Relaxed surfaces of Bi2YO2Cl5 (Cmcm)

Miller indices refer to the conventional cell with roughly a = 5.3 Å, b = 30.8 Å, c = 5.3 Å. A slab's termination, or an adsorbate's site, needn't be the most stable one. Unless it was free, the lattice is the bulk crystal's, which may come from another functional.

A (010) slab (4 Bi, 10 Cl, 4 O and 2 Y atoms), relaxed in r2SCAN+rVV10:
20
Lattice="5.3495 0 0 0 5.3495 0 0 0 31.1576" pbc="T T F"
Cl 0 4.012 7.562
Y 0 4.012 9.954
Cl 0 1.337 10.515
Cl 2.675 4.012 10.51
Cl 0 4.012 12.878
Cl 2.675 1.337 12.957
Bi 0 1.337 14.276
Bi 2.675 4.012 14.298
O 1.326 0 15.579
O 4.024 0 15.579
O 1.326 2.675 15.579
O 4.024 2.675 15.579
Bi 2.675 1.337 16.859
Bi 0 4.012 16.882
Cl 2.675 4.012 18.2
Cl 0 1.337 18.28
Cl 2.675 1.337 20.647
Cl 0 4.012 20.642
Y 0 1.337 21.204
Cl 0 1.337 23.596

A (010) slab (8 Bi, 20 Cl, 8 O and 4 Y atoms), relaxed in r2SCAN+rVV10 with the first 24 atoms held:
40
Lattice="5.3495 0 0 0 5.3495 0 0 0 46.4939" pbc="T T F"
O 1.323 0 15.579
O 4.026 0 15.579
O 1.323 2.675 15.579
O 4.026 2.675 15.579
Bi 2.675 1.337 16.842
Bi 0 4.012 16.867
Cl 0 1.337 18.232
Cl 2.675 4.012 18.154
Cl 2.675 1.337 20.504
Cl 0 4.012 20.504
Y 0 1.337 21.092
Cl 2.675 4.012 22.986
Cl 0 1.337 23.508
Y 2.675 4.012 25.402
Cl 2.675 1.337 25.99
Cl 0 4.012 25.99
Cl 0 1.337 28.339
Cl 2.675 4.012 28.262
Bi 2.675 1.337 29.627
Bi 0 4.012 29.652
O 1.351 0 30.915
O 3.998 0 30.915
O 1.351 2.675 30.915
O 3.998 2.675 30.915
Cl 0 4.012 7.558
Y 0 4.012 9.949
Cl 0 1.337 10.511
Cl 2.675 4.012 10.51
Cl 0 4.012 12.877
Cl 2.675 1.337 12.956
Bi 0 1.337 14.274
Bi 2.675 4.012 14.298
Bi 0 1.337 32.196
Bi 2.675 4.012 32.22
Cl 0 4.012 33.538
Cl 2.675 1.337 33.617
Cl 0 1.337 35.984
Cl 2.675 4.012 35.982
Y 2.675 1.337 36.544
Cl 2.675 1.337 38.936
